Relaxed structures from a DFT study of atomic O adsorbed on Ru(0001) precovered with 9.8 O per nm²

They can include metastable forms and reference structures, such as a clean host or a free molecule. Learned potentials proposed many of the starting structures, and made any amorphous part.

A slab (O11Ru64), relaxed in rev-vdW-DF2 with the first 32 atoms held:
75
Lattice="10.8425 0 0 -5.4212 9.3898 0 0 0 20" pbc="T T F"
Ru 0 1.565 6
Ru 2.711 1.565 6
Ru 5.421 1.565 6
Ru 8.132 1.565 6
Ru -1.355 3.912 6
Ru 1.355 3.912 6
Ru 4.066 3.912 6
Ru 6.777 3.912 6
Ru -2.711 6.26 6
Ru 0 6.26 6
Ru 2.711 6.26 6
Ru 5.421 6.26 6
Ru -4.066 8.607 6
Ru -1.355 8.607 6
Ru 1.355 8.607 6
Ru 4.066 8.607 6
Ru 1.355 0.783 8.138
Ru 4.066 0.783 8.138
Ru 6.777 0.783 8.138
Ru 9.487 0.783 8.138
Ru 0 3.13 8.138
Ru 2.711 3.13 8.138
Ru 5.421 3.13 8.138
Ru 8.132 3.13 8.138
Ru -1.355 5.477 8.138
Ru 1.355 5.477 8.138
Ru 4.066 5.477 8.138
Ru 6.777 5.477 8.138
Ru -2.711 7.825 8.138
Ru 0 7.825 8.138
Ru 2.711 7.825 8.138
Ru 5.421 7.825 8.138
Ru 8.14 1.555 10.241
Ru -1.352 3.911 10.237
Ru 1.356 3.891 10.248
Ru -2.71 6.271 10.236
Ru 5.41 6.274 10.244
Ru -1.372 8.624 10.245
Ru 4.087 8.626 10.231
Ru -0.024 1.573 10.309
Ru 2.726 1.575 10.286
Ru 5.398 1.555 10.255
Ru 4.046 3.907 10.257
Ru 6.77 3.913 10.337
Ru -0.012 6.257 10.297
Ru 2.718 6.261 10.288
Ru -4.071 8.592 10.307
Ru 1.354 8.614 10.29
Ru 1.297 0.75 12.381
Ru 6.757 0.816 12.396
Ru 9.51 0.767 12.427
Ru -0.012 3.148 12.41
Ru 5.429 3.136 12.431
Ru 8.131 3.124 12.4
Ru 4.08 5.444 12.397
Ru -1.398 5.457 12.401
Ru 6.77 5.483 12.403
Ru 1.355 5.587 12.437
Ru -2.701 7.81 12.409
Ru 0.093 7.77 12.447
Ru 2.628 7.778 12.445
Ru 5.419 7.861 12.428
Ru 4.071 0.752 12.483
Ru 2.689 3.153 12.482
O 2.566 1.482 13.646
O 8.139 1.555 13.641
O 1.31 3.994 13.644
O 5.414 6.276 13.637
O -1.309 8.528 13.65
O 5.459 1.575 13.686
O -1.371 3.906 13.662
O 4.093 3.942 13.689
O -2.729 6.255 13.663
O 4.033 8.59 13.655
O 1.365 7.044 13.838

A slab (O11Ru64), relaxed in rev-vdW-DF2 with the first 32 atoms held:
75
Lattice="10.8425 0 0 -5.4212 9.3898 0 0 0 20" pbc="T T F"
Ru 0 1.565 6
Ru 2.711 1.565 6
Ru 5.421 1.565 6
Ru 8.132 1.565 6
Ru -1.355 3.912 6
Ru 1.355 3.912 6
Ru 4.066 3.912 6
Ru 6.777 3.912 6
Ru -2.711 6.26 6
Ru 0 6.26 6
Ru 2.711 6.26 6
Ru 5.421 6.26 6
Ru -4.066 8.607 6
Ru -1.355 8.607 6
Ru 1.355 8.607 6
Ru 4.066 8.607 6
Ru 1.355 0.783 8.138
Ru 4.066 0.783 8.138
Ru 6.777 0.783 8.138
Ru 9.487 0.783 8.138
Ru 0 3.13 8.138
Ru 2.711 3.13 8.138
Ru 5.421 3.13 8.138
Ru 8.132 3.13 8.138
Ru -1.355 5.477 8.138
Ru 1.355 5.477 8.138
Ru 4.066 5.477 8.138
Ru 6.777 5.477 8.138
Ru -2.711 7.825 8.138
Ru 0 7.825 8.138
Ru 2.711 7.825 8.138
Ru 5.421 7.825 8.138
Ru -2.724 6.254 10.249
Ru 5.43 6.25 10.249
Ru -0.016 1.558 10.263
Ru 2.722 1.552 10.26
Ru 5.406 1.558 10.26
Ru 8.143 1.554 10.257
Ru -1.352 3.922 10.286
Ru 1.347 3.931 10.253
Ru 4.052 3.926 10.289
Ru 6.769 3.937 10.28
Ru 0.011 6.254 10.26
Ru 2.695 6.258 10.262
Ru -4.071 8.607 10.33
Ru -1.36 8.624 10.263
Ru 1.35 8.62 10.325
Ru 4.058 8.625 10.264
Ru 1.359 0.76 12.433
Ru 6.778 0.801 12.422
Ru 2.721 3.147 12.415
Ru -0.015 3.15 12.42
Ru 5.412 3.184 12.362
Ru 8.137 3.182 12.355
Ru -1.382 5.436 12.427
Ru 4.094 5.437 12.427
Ru 6.777 5.422 12.422
Ru -2.725 7.842 12.443
Ru 0.013 7.843 12.436
Ru 2.694 7.847 12.439
Ru 5.435 7.837 12.439
Ru 4.065 0.779 12.465
Ru 9.483 0.781 12.467
Ru 1.352 5.481 12.46
O 5.447 1.678 13.63
O 8.107 1.682 13.635
O 2.735 6.259 13.646
O 0.006 1.577 13.65
O 2.71 1.58 13.655
O 1.356 3.908 13.659
O -2.739 6.214 13.657
O 5.452 6.212 13.659
O -0.024 6.259 13.651
O -1.342 8.598 13.684
O 4.057 8.599 13.682

A slab (O11Ru64), relaxed in rev-vdW-DF2 with the first 32 atoms held:
75
Lattice="10.8425 0 0 -5.4212 9.3898 0 0 0 20" pbc="T T F"
Ru 0 1.565 6
Ru 2.711 1.565 6
Ru 5.421 1.565 6
Ru 8.132 1.565 6
Ru -1.355 3.912 6
Ru 1.355 3.912 6
Ru 4.066 3.912 6
Ru 6.777 3.912 6
Ru -2.711 6.26 6
Ru 0 6.26 6
Ru 2.711 6.26 6
Ru 5.421 6.26 6
Ru -4.066 8.607 6
Ru -1.355 8.607 6
Ru 1.355 8.607 6
Ru 4.066 8.607 6
Ru 1.355 0.783 8.138
Ru 4.066 0.783 8.138
Ru 6.777 0.783 8.138
Ru 9.487 0.783 8.138
Ru 0 3.13 8.138
Ru 2.711 3.13 8.138
Ru 5.421 3.13 8.138
Ru 8.132 3.13 8.138
Ru -1.355 5.477 8.138
Ru 1.355 5.477 8.138
Ru 4.066 5.477 8.138
Ru 6.777 5.477 8.138
Ru -2.711 7.825 8.138
Ru 0 7.825 8.138
Ru 2.711 7.825 8.138
Ru 5.421 7.825 8.138
Ru 2.732 1.576 10.249
Ru 1.368 3.896 10.235
Ru 5.421 6.247 10.245
Ru -1.371 8.633 10.246
Ru 5.403 1.548 10.258
Ru -0.01 1.578 10.296
Ru 8.121 1.578 10.256
Ru -1.363 3.896 10.265
Ru 4.043 3.904 10.298
Ru 6.795 3.923 10.287
Ru -2.737 6.271 10.263
Ru 0 6.255 10.297
Ru 2.71 6.254 10.254
Ru -4.063 8.594 10.288
Ru 1.347 8.625 10.266
Ru 4.082 8.62 10.256
Ru 4.067 5.485 12.342
Ru 2.614 7.78 12.329
Ru 1.265 0.73 12.428
Ru 9.559 0.719 12.441
Ru 6.801 0.774 12.405
Ru 5.392 3.138 12.418
Ru 0.002 3.182 12.416
Ru 2.714 3.164 12.414
Ru -1.374 5.472 12.423
Ru 1.397 5.576 12.428
Ru -2.674 7.808 12.409
Ru 0.094 7.772 12.435
Ru 5.401 7.922 12.437
Ru 4.062 0.784 12.468
Ru 8.172 3.106 12.501
Ru 6.75 5.517 12.484
O 2.627 1.571 13.631
O 1.396 3.993 13.639
O 5.278 6.312 13.643
O -1.298 8.557 13.633
O 8.189 1.444 13.665
O 5.442 1.568 13.652
O -1.293 3.935 13.701
O 6.712 3.915 13.655
O -2.693 6.306 13.686
O 1.431 7.078 13.803
O 5.414 9.386 13.826

A slab (O11Ru64), relaxed in rev-vdW-DF2 with the first 32 atoms held:
75
Lattice="10.8425 0 0 -5.4212 9.3898 0 0 0 20" pbc="T T F"
Ru 0 1.565 6
Ru 2.711 1.565 6
Ru 5.421 1.565 6
Ru 8.132 1.565 6
Ru -1.355 3.912 6
Ru 1.355 3.912 6
Ru 4.066 3.912 6
Ru 6.777 3.912 6
Ru -2.711 6.26 6
Ru 0 6.26 6
Ru 2.711 6.26 6
Ru 5.421 6.26 6
Ru -4.066 8.607 6
Ru -1.355 8.607 6
Ru 1.355 8.607 6
Ru 4.066 8.607 6
Ru 1.355 0.783 8.138
Ru 4.066 0.783 8.138
Ru 6.777 0.783 8.138
Ru 9.487 0.783 8.138
Ru 0 3.13 8.138
Ru 2.711 3.13 8.138
Ru 5.421 3.13 8.138
Ru 8.132 3.13 8.138
Ru -1.355 5.477 8.138
Ru 1.355 5.477 8.138
Ru 4.066 5.477 8.138
Ru 6.777 5.477 8.138
Ru -2.711 7.825 8.138
Ru 0 7.825 8.138
Ru 2.711 7.825 8.138
Ru 5.421 7.825 8.138
Ru -1.348 3.914 10.242
Ru 4.053 3.918 10.243
Ru -2.704 6.266 10.243
Ru 5.412 6.262 10.244
Ru -1.372 8.622 10.241
Ru 4.076 8.627 10.244
Ru -0.023 1.565 10.267
Ru 2.73 1.563 10.265
Ru 5.396 1.551 10.264
Ru 8.156 1.551 10.262
Ru 1.349 3.893 10.289
Ru 6.77 3.918 10.339
Ru -0.015 6.26 10.27
Ru 2.723 6.258 10.267
Ru -4.071 8.602 10.336
Ru 1.349 8.617 10.294
Ru 1.358 5.56 12.349
Ru 1.356 0.772 12.414
Ru 6.776 0.813 12.4
Ru 5.426 3.143 12.433
Ru 8.121 3.141 12.429
Ru 0.018 3.171 12.428
Ru 2.687 3.174 12.429
Ru -1.351 5.44 12.399
Ru 4.055 5.437 12.4
Ru 6.774 5.478 12.396
Ru -2.698 7.821 12.421
Ru 2.621 7.763 12.444
Ru 5.405 7.82 12.423
Ru 4.075 0.742 12.483
Ru 9.475 0.746 12.483
Ru 0.083 7.764 12.452
O -2.708 6.243 13.639
O 5.413 6.241 13.639
O 0.045 1.569 13.651
O 2.667 1.572 13.651
O 5.462 1.569 13.666
O 8.09 1.57 13.667
O -1.326 3.941 13.682
O 4.033 3.94 13.687
O -1.303 8.522 13.671
O 4.011 8.523 13.664
O 1.356 6.947 13.815
